Relaxed structures from a DFT study of interstitial Cu at the intrinsic stacking fault on (111) in GaP (F-43m)

They can include metastable forms, forms that only their symmetry keeps from distorting, and reference structures, such as a clean host or a free molecule. Many lattices were held, and may come from another functional. Learned potentials proposed many of the starting structures, and made any amorphous part.

A periodic cell with the fault and a point defect at one site (1 Cu, 96 Ga and 96 P atoms, charge +1), relaxed in r2SCAN:
193
Lattice="11.5961 -6.695 0 0 13.3901 0 0 0 25.2799" pbc="T T T"
P 5.796 -3.345 2.344
P 9.663 -3.347 2.344
P 0 -0.001 2.344
P 3.864 0.001 2.343
P 7.73 0.002 2.346
P 5.8 3.348 2.344
P 9.664 3.344 2.344
P 1.938 3.351 2.339
P 0 6.693 2.343
P 3.867 6.697 2.344
P 7.729 6.694 2.344
P 1.934 10.041 2.346
Ga 7.728 -4.463 3.12
Ga 1.933 -1.118 3.125
Ga 5.796 -1.113 3.125
Ga 9.662 -1.115 3.125
Ga 0.006 2.235 3.111
Ga 3.869 2.233 3.123
Ga 7.731 2.233 3.13
Ga 1.935 5.582 3.123
Ga 5.797 5.579 3.129
Ga 9.662 5.576 3.12
Ga 0.001 8.924 3.125
Ga 3.867 8.927 3.13
P 7.724 -4.461 5.493
P 5.792 -1.112 5.495
P 9.661 -1.112 5.496
P 0.026 2.247 5.483
P 3.874 2.235 5.492
P 7.732 2.235 5.501
P 1.94 5.585 5.492
P 5.795 5.577 5.5
P 9.663 5.572 5.493
P 0.001 8.919 5.495
P 3.87 8.927 5.501
P 1.934 12.27 5.496
Ga 9.686 -5.567 6.191
Ga 7.725 -2.226 6.266
Ga 1.95 1.113 6.266
Ga 5.801 1.118 6.284
Ga 9.662 1.118 6.285
Ga 0.006 4.48 6.266
Ga 3.863 4.462 6.287
Ga 7.725 4.465 6.288
Ga 1.937 7.812 6.284
Ga 5.797 7.804 6.288
Ga 0.002 11.149 6.266
Ga 3.866 11.156 6.285
P 7.671 -2.209 8.641
P 1.959 1.115 8.636
P 11.587 4.399 8.641
P 0.013 4.487 8.636
P 9.637 7.795 8.581
P 5.794 1.121 8.654
P 9.659 1.109 8.655
P 3.853 4.456 8.657
P 7.717 4.458 8.659
P 1.936 7.805 8.654
P 5.787 7.801 8.659
P 3.857 11.158 8.655
Ga 9.626 -3.233 9.356
Ga 7.713 6.684 9.45
Ga 0.081 13.3 9.355
Ga 3.879 -0.006 9.458
Ga 7.721 0.018 9.457
Ga 1.924 3.343 9.459
Ga 5.783 3.345 9.458
Ga 9.634 3.331 9.459
Ga 0.002 6.711 9.458
Ga 3.856 6.683 9.458
Ga 1.943 10.025 9.458
Ga 5.77 10.025 9.459
Cu 10.419 -5.144 10.666
P 3.866 -0.003 11.834
P 7.725 -0.003 11.832
P 11.594 0.001 11.835
P 1.926 3.344 11.837
P 5.785 3.34 11.835
P 9.638 3.334 11.832
P 3.852 6.688 11.834
P 7.707 6.681 11.85
P 1.928 10.039 11.832
P 5.773 10.027 11.832
P 9.666 -3.319 11.863
P 0.027 -0.012 11.863
Ga 7.677 -2.228 12.63
Ga 5.794 1.112 12.64
Ga 9.659 1.103 12.642
Ga 7.709 4.446 12.647
Ga 11.573 4.415 12.63
Ga 3.86 4.46 12.64
Ga 1.927 7.809 12.64
Ga 5.772 7.801 12.647
Ga 3.852 11.161 12.642
Ga 1.954 1.124 12.658
Ga 0.018 4.477 12.658
Ga 9.572 7.758 12.833
P 3.864 -2.231 15.012
P 7.726 -2.232 15.004
P 1.941 1.119 15.025
P 5.798 1.116 15.012
P 9.663 1.115 15.012
P 0.007 4.469 15.025
P 3.864 4.462 15.012
P 7.727 4.46 15.017
P 11.594 4.46 15.004
P 1.932 7.811 15.012
P 5.793 7.81 15.017
P 9.664 -5.579 15.131
Ga 9.663 -3.311 15.827
Ga 0.031 -0.018 15.827
Ga 3.872 -0.003 15.814
Ga 7.729 0.003 15.804
Ga 5.793 3.345 15.81
Ga 9.661 3.345 15.808
Ga 1.938 3.351 15.819
Ga 0.001 6.703 15.813
Ga 3.86 6.692 15.81
Ga 7.7 6.677 15.839
Ga 1.934 10.04 15.804
Ga 5.795 10.042 15.808
P 5.797 -3.347 18.168
P 9.661 -3.34 18.182
P 3.867 -0.001 18.173
P 7.73 -0.001 18.166
P 1.934 3.348 18.177
P 5.796 3.346 18.17
P 9.663 3.346 18.168
P -0.001 6.697 18.173
P 3.863 6.694 18.17
P 7.723 6.691 18.19
P 1.931 10.043 18.166
P 0.005 13.385 18.182
Ga 7.727 -4.461 18.962
Ga 1.939 -1.12 18.965
Ga 5.8 -1.116 18.959
Ga 9.662 -1.108 18.966
Ga 0.001 2.233 18.96
Ga 3.866 2.23 18.962
Ga 7.729 2.231 18.956
Ga 1.931 5.581 18.962
Ga 5.79 5.574 18.968
Ga 9.663 5.575 18.962
Ga 0.001 8.928 18.959
Ga 3.863 8.926 18.956
P 7.73 -4.462 21.324
P 1.934 -1.117 21.326
P 5.799 -1.116 21.322
P 9.663 -1.113 21.326
P -0.001 2.231 21.322
P 3.865 2.231 21.324
P 7.73 2.231 21.319
P 1.932 5.58 21.324
P 5.796 5.578 21.327
P 9.664 5.578 21.324
P 0 8.927 21.322
P 3.865 8.927 21.319
Ga 9.663 -5.579 22.108
Ga 3.867 -2.233 22.109
Ga 7.731 -2.23 22.11
Ga 1.933 1.116 22.108
Ga 5.799 1.115 22.108
Ga 9.663 1.118 22.109
Ga -0.001 4.463 22.108
Ga 3.864 4.463 22.11
Ga 7.731 4.462 22.108
Ga 1.933 7.812 22.108
Ga 5.797 7.811 22.108
Ga 0.001 11.157 22.11
P 9.663 -5.58 24.473
P 3.866 -2.232 24.473
P 7.731 -2.231 24.475
P 1.932 1.116 24.472
P 5.798 1.116 24.473
P 9.663 1.116 24.473
P 0 4.463 24.472
P 3.866 4.464 24.474
P 7.731 4.463 24.473
P 1.933 7.811 24.473
P 5.798 7.812 24.473
P 0.001 11.158 24.475
Ga 5.798 -3.347 25.256
Ga 9.663 -3.347 25.255
Ga 0 -0.001 25.256
Ga 3.865 0 25.255
Ga 7.731 0.001 25.258
Ga 1.934 3.348 25.253
Ga 5.799 3.348 25.257
Ga 9.664 3.347 25.256
Ga 0 6.695 25.255
Ga 3.866 6.696 25.256
Ga 7.73 6.695 25.255
Ga 1.934 10.042 25.258

A periodic cell with the fault and a point defect at one site (1 Cu, 96 Ga and 96 P atoms, charge +1), relaxed in r2SCAN:
193
Lattice="11.5961 -6.695 0 0 13.3901 0 0 0 25.2799" pbc="T T T"
P 7.731 0.001 2.349
P 5.798 3.349 2.35
P 3.865 6.695 2.349
P 5.8 -3.348 2.353
P 9.663 -3.347 2.352
P 0 0 2.351
P 3.867 0.001 2.35
P 1.933 3.347 2.35
P 9.664 3.348 2.35
P 0 6.695 2.35
P 7.731 6.696 2.352
P 1.934 10.042 2.35
Ga 7.732 -4.464 3.136
Ga 1.934 -1.116 3.132
Ga 5.8 -1.115 3.134
Ga 9.662 -1.115 3.133
Ga 0 2.232 3.134
Ga 3.867 2.233 3.131
Ga 7.732 2.233 3.133
Ga 1.933 5.579 3.133
Ga 5.798 5.581 3.133
Ga 9.664 5.58 3.134
Ga 0.001 8.926 3.131
Ga 3.866 8.926 3.134
P 7.732 -4.464 5.505
P 1.935 -1.117 5.5
P 5.802 -1.117 5.502
P 9.663 -1.117 5.501
P 0.002 2.231 5.503
P 3.873 2.234 5.498
P 7.734 2.233 5.5
P 1.933 5.576 5.5
P 5.799 5.581 5.501
P 9.665 5.578 5.503
P 0.002 8.919 5.498
P 3.868 8.924 5.502
Ga 9.664 -5.58 6.283
Ga 3.869 -2.233 6.279
Ga 7.733 -2.233 6.288
Ga 11.595 -2.231 6.282
Ga 1.941 1.119 6.271
Ga 5.804 1.115 6.281
Ga 9.664 1.114 6.282
Ga 3.868 4.465 6.282
Ga 7.73 4.465 6.282
Ga 1.936 7.807 6.281
Ga 5.8 7.81 6.288
Ga 0.002 11.15 6.27
P 3.871 -2.236 8.647
P 1.955 1.123 8.642
P 5.809 1.117 8.649
P 1.937 7.8 8.649
P 0.004 11.135 8.642
P 9.665 -5.581 8.658
P 7.733 -2.236 8.657
P 11.591 -2.229 8.652
P 9.664 1.11 8.651
P 3.87 4.464 8.651
P 7.725 4.466 8.652
P 5.802 7.811 8.657
Ga 5.8 -3.349 9.448
Ga 0.022 -0.014 9.353
Ga 3.883 -0.005 9.426
Ga 7.734 -0.005 9.446
Ga 5.796 3.345 9.445
Ga 9.652 3.342 9.426
Ga 1.931 3.359 9.426
Ga 0.001 6.696 9.445
Ga 3.871 6.694 9.446
Ga 7.731 6.693 9.45
Ga 1.945 10.029 9.426
Ga 9.665 -3.348 9.45
P 9.646 -3.342 11.833
P 3.889 0 11.809
P 7.725 -0.006 11.827
P 11.589 0.007 11.827
P 5.786 3.347 11.827
P 9.601 3.323 11.813
P 1.92 3.41 11.813
P 3.865 6.7 11.827
P 7.715 6.704 11.832
P 11.561 6.713 11.754
P 1.942 10.019 11.809
P 5.783 10.049 11.83
Ga 2.011 1.207 12.531
Ga 11.555 4.347 12.532
Ga 7.713 -2.229 12.633
Ga 11.563 -2.216 12.633
Ga 5.809 1.121 12.633
Ga 9.65 1.098 12.633
Ga 3.872 4.48 12.633
Ga 7.699 4.48 12.633
Ga 1.931 7.795 12.633
Ga 5.785 7.822 12.633
Ga 9.64 7.822 12.626
Ga 3.853 11.163 12.633
Cu 0.76 -0.439 13.832
P 7.714 -2.223 15.009
P 11.566 -2.216 15.006
P 1.954 1.127 15.038
P 5.794 1.119 15.009
P 9.653 1.12 15.007
P 3.854 4.467 15.007
P 7.7 4.478 15.006
P 1.926 7.81 15.009
P 5.78 7.818 15.009
P 9.634 7.826 15.025
P -0.001 11.132 15.038
P 3.857 11.161 15.01
Ga 9.639 -3.328 15.816
Ga 3.883 -0.01 15.826
Ga 7.722 0.004 15.81
Ga 11.587 0.015 15.811
Ga 5.779 3.345 15.811
Ga 9.605 3.346 15.8
Ga 1.903 3.396 15.801
Ga 3.856 6.697 15.81
Ga 7.7 6.703 15.816
Ga 1.948 10.029 15.826
Ga 5.791 10.045 15.81
Ga 11.501 6.749 15.997
P 5.793 -3.345 18.171
P 9.654 -3.342 18.176
P 3.871 0 18.182
P 7.727 0.002 18.171
P 11.591 0.002 18.17
P 1.927 3.347 18.164
P 5.793 3.349 18.17
P 9.66 3.35 18.163
P 3.86 6.695 18.171
P 7.721 6.699 18.176
P 1.934 10.036 18.182
P 11.594 6.694 18.287
Ga 7.723 -4.46 18.968
Ga 11.589 -4.429 18.99
Ga 5.802 -1.118 18.971
Ga 9.658 -1.11 18.966
Ga 3.862 2.235 18.963
Ga 7.725 2.232 18.961
Ga 11.591 2.231 18.963
Ga 1.928 5.582 18.961
Ga 5.789 5.579 18.966
Ga 9.629 5.566 18.99
Ga 3.868 8.923 18.97
Ga 1.962 12.256 18.987
P 7.726 -4.461 21.329
P 11.593 -4.454 21.344
P 1.935 -1.118 21.342
P 5.797 -1.115 21.33
P 9.66 -1.112 21.327
P 3.861 2.235 21.324
P 7.727 2.234 21.323
P 11.591 2.233 21.324
P 1.928 5.58 21.324
P 5.793 5.58 21.327
P 9.654 5.577 21.344
P 3.865 8.927 21.33
Ga 9.657 -5.576 22.12
Ga 3.869 -2.234 22.124
Ga 7.73 -2.23 22.119
Ga 11.593 -2.222 22.124
Ga 1.933 1.119 22.119
Ga 5.795 1.118 22.113
Ga 9.659 1.119 22.115
Ga 3.861 4.466 22.115
Ga 7.72 4.461 22.124
Ga 11.593 4.461 22.119
Ga 1.93 7.812 22.113
Ga 5.796 7.811 22.118
P 9.662 -5.578 24.481
P 3.867 -2.232 24.485
P 7.73 -2.23 24.481
P 11.594 -2.227 24.484
P 1.932 1.117 24.481
P 5.796 1.118 24.476
P 9.661 1.118 24.478
P 3.863 4.465 24.478
P 7.727 4.464 24.484
P 1.93 7.812 24.476
P 5.797 7.812 24.481
P -0.001 11.159 24.481
Ga 5.8 -3.348 25.269
Ga 9.662 -3.346 25.267
Ga -0.001 0.001 25.266
Ga 3.866 0.002 25.265
Ga 7.729 0.002 25.263
Ga 11.594 0.004 25.266
Ga 1.931 3.35 25.265
Ga 5.795 3.348 25.266
Ga 9.662 3.349 25.265
Ga 3.863 6.696 25.263
Ga 7.729 6.696 25.267
Ga 1.933 10.043 25.265

A periodic cell with the fault and a point defect at one site (1 Cu, 96 Ga and 96 P atoms, charge +1), relaxed in r2SCAN:
193
Lattice="11.5961 -6.695 0 0 13.3901 0 0 0 25.2799" pbc="T T T"
Ga 3.868 -0.048 0.024
Ga 7.786 -0.029 0.012
Ga 1.892 3.374 0.023
Ga 5.844 3.374 0.024
Ga 11.548 6.667 0.011
Ga 3.868 6.756 0.011
P 5.8 -3.348 2.356
P 9.664 -3.345 2.356
P 0.002 0.002 2.364
P 3.867 0.001 2.371
P 7.733 0.002 2.365
P 1.934 3.349 2.371
P 5.8 3.349 2.371
P 9.667 3.35 2.356
P 0.001 6.697 2.356
P 3.867 6.696 2.364
P 7.734 6.698 2.356
P 1.935 10.042 2.356
Ga 7.733 -4.462 3.151
Ga 11.591 -4.46 3.154
Ga 5.803 -1.121 3.154
Ga 9.669 -1.116 3.154
Ga 3.867 2.233 3.156
Ga 7.74 2.235 3.154
Ga 1.931 5.586 3.154
Ga 5.805 5.586 3.154
Ga 9.663 5.579 3.153
Ga 0.002 8.928 3.151
Ga 3.868 8.932 3.153
Ga 1.933 12.269 3.154
P 7.733 -4.461 5.512
P 1.934 -1.115 5.514
P 5.801 -1.115 5.514
P 9.666 -1.114 5.514
P 0.001 2.233 5.514
P 3.867 2.233 5.514
P 7.734 2.233 5.514
P 1.934 5.582 5.514
P 5.801 5.582 5.513
P 9.666 5.581 5.513
P 0.002 8.928 5.512
P 3.868 8.929 5.513
Ga 9.664 -5.577 6.302
Ga 3.867 -2.23 6.303
Ga 7.734 -2.231 6.303
Ga 1.934 1.117 6.302
Ga 5.801 1.117 6.302
Ga 9.667 1.118 6.303
Ga 0.002 4.465 6.303
Ga 3.868 4.467 6.302
Ga 7.734 4.465 6.302
Ga 1.935 7.814 6.303
Ga 5.801 7.814 6.302
Ga 0.002 11.159 6.302
P 9.665 -5.577 8.664
P 3.868 -2.229 8.664
P 7.733 -2.23 8.664
P 1.934 1.118 8.663
P 5.8 1.118 8.663
P 9.666 1.118 8.664
P 0.002 4.466 8.664
P 3.868 4.465 8.663
P 7.733 4.465 8.664
P 1.935 7.813 8.664
P 5.8 7.813 8.664
P 0.002 11.16 8.664
Ga 5.8 -3.345 9.456
Ga 9.666 -3.345 9.456
Ga 0.002 0.002 9.456
Ga 3.868 0.002 9.455
Ga 7.733 0.002 9.456
Ga 1.935 3.35 9.456
Ga 5.801 3.35 9.456
Ga 9.666 3.349 9.456
Ga 0.003 6.698 9.457
Ga 3.868 6.697 9.456
Ga 7.733 6.697 9.456
Ga 1.935 10.045 9.456
P 5.8 -3.346 11.832
P 9.665 -3.346 11.832
P 0.001 0.001 11.832
P 3.867 0.002 11.831
P 7.733 0.002 11.831
P 1.934 3.349 11.831
P 5.8 3.349 11.831
P 9.665 3.349 11.831
P 0.002 6.697 11.832
P 3.867 6.697 11.831
P 7.732 6.697 11.831
P 1.934 10.044 11.832
Ga 9.665 -5.578 12.623
Ga 3.867 -2.23 12.623
Ga 7.732 -2.23 12.623
Ga 1.934 1.117 12.623
Ga 5.8 1.117 12.623
Ga 9.665 1.117 12.623
Ga 0.001 4.465 12.623
Ga 3.867 4.465 12.623
Ga 7.733 4.465 12.622
Ga 1.935 7.812 12.623
Ga 5.8 7.812 12.623
Ga 0.002 11.16 12.623
P 9.666 -5.577 15.001
P 3.868 -2.232 15.001
P 7.733 -2.23 15.002
P 1.934 1.117 15.001
P 5.801 1.118 15.001
P 9.666 1.118 15.002
P 0.001 4.466 15.001
P 3.868 4.466 15.001
P 7.735 4.466 15.001
P 1.935 7.812 15.001
P 5.801 7.813 15.001
P 0.003 11.16 15.001
Ga 5.801 -3.346 15.787
Ga 9.665 -3.346 15.786
Ga 0.002 0.001 15.786
Ga 3.868 0 15.781
Ga 7.734 0.001 15.786
Ga 9.667 3.349 15.786
Ga 1.934 3.35 15.781
Ga 5.802 3.35 15.781
Ga 0.002 6.698 15.787
Ga 3.868 6.698 15.786
Ga 7.733 6.698 15.786
Ga 1.935 10.044 15.786
P 5.801 -3.348 18.156
P 9.664 -3.345 18.155
P 0 0 18.156
P 3.867 -0.008 18.154
P 7.735 0 18.156
P 9.668 3.35 18.155
P 1.926 3.354 18.154
P 5.809 3.354 18.154
P 0 6.698 18.156
P 3.868 6.699 18.156
P 7.735 6.698 18.155
P 1.935 10.042 18.155
Ga 7.733 -4.462 18.941
Ga 11.592 -4.464 18.936
Ga 5.805 -1.118 18.936
Ga 9.667 -1.115 18.94
Ga 3.868 2.234 18.877
Ga 7.739 2.231 18.935
Ga 1.934 5.587 18.936
Ga 5.801 5.587 18.936
Ga 9.664 5.579 18.94
Ga 0.002 8.928 18.941
Ga 3.868 8.93 18.94
Ga 1.93 12.272 18.936
P 7.733 -4.461 21.312
P 11.584 -4.453 21.308
P 5.801 -1.131 21.308
P 9.665 -1.113 21.312
P 3.868 2.234 21.287
P 7.748 2.242 21.308
P 1.92 5.59 21.308
P 5.815 5.59 21.308
P 9.667 5.581 21.311
P 0.003 8.928 21.312
P 3.868 8.927 21.312
P 1.935 12.259 21.308
Ga 7.74 -2.234 22.102
Ga 11.593 -2.227 22.103
Ga 1.892 1.093 22.069
Ga 5.845 1.092 22.069
Ga 9.672 1.115 22.102
Ga 3.867 4.517 22.07
Ga 7.739 4.468 22.102
Ga 11.592 4.461 22.102
Ga 1.935 7.82 22.102
Ga 5.801 7.82 22.102
Ga 9.659 7.809 22.102
Ga 3.867 11.154 22.103
Cu 3.873 2.23 23.683
P 9.66 -5.573 24.47
P 7.732 -2.238 24.47
P 11.584 -2.222 24.468
P 1.911 1.104 24.483
P 5.826 1.103 24.484
P 9.672 1.122 24.47
P 3.867 4.492 24.483
P 7.747 4.473 24.468
P 1.928 7.815 24.47
P 5.807 7.815 24.47
P 3.867 11.144 24.469
P 0.003 11.152 24.47
Ga 5.803 -3.347 25.276
Ga 9.663 -3.348 25.276
Ga 9.668 3.347 25.275
Ga 0.003 6.699 25.276
Ga 7.733 6.7 25.275
Ga 1.932 10.043 25.276

A periodic cell with the fault and a point defect at one site (1 Cu, 96 Ga and 96 P atoms, charge +1), relaxed in r2SCAN:
193
Lattice="11.5961 -6.695 0 0 13.3901 0 0 0 25.2799" pbc="T T T"
Ga 9.63 -3.317 0.02
Ga 3.927 -0.023 0.008
Ga 1.985 3.379 0.017
Ga 7.687 6.67 0.008
Ga 0.01 6.761 0.008
Ga 0.009 13.347 0.02
P 5.806 -3.341 2.352
P 9.673 -3.341 2.368
P 0.01 0.006 2.368
P 3.875 0.006 2.36
P 7.739 0.007 2.352
P 1.943 3.354 2.366
P 5.81 3.354 2.352
P 9.673 3.352 2.352
P 0.01 6.701 2.361
P 3.877 6.702 2.352
P 7.74 6.701 2.361
P 1.943 10.047 2.352
Ga 1.945 -1.117 3.15
Ga 5.811 -1.111 3.149
Ga 3.882 2.239 3.15
Ga 7.741 2.238 3.146
Ga 5.805 5.583 3.15
Ga 0.01 8.937 3.149
Ga 3.875 8.933 3.147
Ga 7.734 -4.456 3.15
Ga 9.669 -1.104 3.15
Ga 0.011 2.238 3.152
Ga 1.948 5.59 3.15
Ga 9.671 5.578 3.15
P 7.74 -4.457 5.51
P 1.943 -1.11 5.51
P 5.808 -1.11 5.509
P 9.673 -1.109 5.51
P 0.01 2.238 5.511
P 3.876 2.238 5.51
P 7.741 2.238 5.507
P 1.943 5.586 5.51
P 5.808 5.585 5.51
P 9.673 5.585 5.51
P 0.01 8.933 5.509
P 3.875 8.933 5.507
Ga 9.672 -5.574 6.298
Ga 3.876 -2.226 6.298
Ga 7.74 -2.225 6.299
Ga 1.944 1.121 6.298
Ga 5.809 1.122 6.298
Ga 9.673 1.123 6.298
Ga 0.01 4.471 6.298
Ga 3.875 4.47 6.299
Ga 7.74 4.468 6.298
Ga 1.944 7.818 6.298
Ga 5.807 7.817 6.299
Ga 0.01 11.164 6.299
P 9.674 -5.573 8.66
P 3.876 -2.226 8.66
P 7.741 -2.226 8.66
P 1.943 1.122 8.66
P 5.809 1.122 8.66
P 9.674 1.122 8.66
P 0.01 4.469 8.66
P 3.876 4.469 8.66
P 7.741 4.469 8.66
P 1.943 7.817 8.66
P 5.808 7.817 8.66
P 0.01 11.164 8.66
Ga 5.809 -3.342 9.452
Ga 9.674 -3.342 9.452
Ga 0.011 0.006 9.452
Ga 3.876 0.006 9.452
Ga 7.741 0.006 9.452
Ga 1.943 3.354 9.452
Ga 5.809 3.353 9.452
Ga 9.674 3.354 9.452
Ga 0.011 6.701 9.451
Ga 3.876 6.701 9.452
Ga 7.741 6.701 9.452
Ga 1.943 10.049 9.452
P 5.808 -3.342 11.828
P 9.673 -3.342 11.828
P 0.01 0.005 11.828
P 3.875 0.006 11.827
P 7.741 0.005 11.828
P 1.943 3.353 11.828
P 5.808 3.353 11.827
P 9.673 3.353 11.827
P 0.01 6.701 11.827
P 3.875 6.701 11.828
P 7.741 6.7 11.827
P 1.943 10.048 11.828
Ga 9.673 -5.574 12.619
Ga 3.875 -2.226 12.619
Ga 7.74 -2.226 12.619
Ga 1.942 1.121 12.619
Ga 5.808 1.121 12.619
Ga 9.673 1.121 12.619
Ga 0.01 4.469 12.619
Ga 3.875 4.469 12.619
Ga 7.74 4.469 12.619
Ga 1.942 7.816 12.619
Ga 5.808 7.816 12.619
Ga 0.01 11.163 12.619
P 9.673 -5.574 14.998
P 3.876 -2.226 14.997
P 7.739 -2.225 14.997
P 1.943 1.121 14.998
P 5.808 1.122 14.997
P 9.674 1.121 14.997
P 0.01 4.47 14.998
P 3.877 4.47 14.997
P 7.741 4.469 14.997
P 1.943 7.816 14.997
P 5.808 7.817 14.998
P 0.01 11.162 14.997
Ga 5.808 -3.342 15.783
Ga 9.672 -3.341 15.777
Ga 0.01 0.004 15.777
Ga 3.877 0.005 15.782
Ga 7.741 0.007 15.782
Ga 1.945 3.354 15.777
Ga 5.809 3.353 15.783
Ga 9.673 3.353 15.782
Ga 0.01 6.702 15.782
Ga 3.876 6.702 15.782
Ga 7.74 6.7 15.782
Ga 1.944 10.048 15.782
P 5.806 -3.341 18.152
P 9.665 -3.337 18.15
P 0.01 -0.005 18.15
P 3.877 0.004 18.152
P 7.739 0.007 18.151
P 1.951 3.357 18.15
P 5.81 3.354 18.152
P 9.673 3.351 18.151
P 0.01 6.703 18.152
P 3.876 6.702 18.151
P 7.739 6.699 18.152
P 1.943 10.046 18.151
Ga 7.735 -4.461 18.932
Ga 1.948 -1.114 18.932
Ga 5.81 -1.111 18.936
Ga 9.672 -1.104 18.932
Ga 0.01 2.237 18.874
Ga 3.881 2.234 18.932
Ga 7.741 2.237 18.937
Ga 1.943 5.591 18.932
Ga 5.806 5.584 18.936
Ga 9.668 5.581 18.932
Ga 0.01 8.934 18.936
Ga 3.875 8.932 18.937
P 7.726 -4.45 21.304
P 5.807 -1.11 21.308
P 9.658 -1.101 21.304
P 0.009 2.238 21.284
P 3.889 2.246 21.305
P 7.74 2.237 21.308
P 1.957 5.594 21.304
P 5.809 5.586 21.307
P 9.673 5.568 21.304
P 0.009 8.931 21.307
P 3.875 8.933 21.308
P 1.942 12.264 21.304
Ga 3.881 -2.229 22.098
Ga 7.735 -2.223 22.099
Ga 1.985 1.097 22.066
Ga 5.814 1.118 22.098
Ga 9.672 1.129 22.098
Ga 0.009 4.52 22.066
Ga 3.881 4.473 22.098
Ga 7.734 4.465 22.098
Ga 1.943 7.824 22.098
Ga 5.801 7.813 22.098
Ga 9.629 7.791 22.067
Ga 0.01 11.158 22.099
Cu 0.004 2.236 23.684
P 3.874 -2.232 24.466
P 7.727 -2.218 24.464
P 1.965 1.109 24.479
P 5.814 1.126 24.466
P 9.667 1.125 24.466
P 0.009 4.497 24.479
P 3.89 4.477 24.464
P 7.741 4.461 24.466
P 1.95 7.82 24.466
P 5.801 7.822 24.466
P 9.647 7.802 24.481
P 0.01 11.149 24.464
Ga 5.805 -3.342 25.272
Ga 7.741 0.009 25.271
Ga 5.81 3.351 25.271
Ga 9.671 3.352 25.271
Ga 3.875 6.704 25.271
Ga 1.945 10.048 25.271
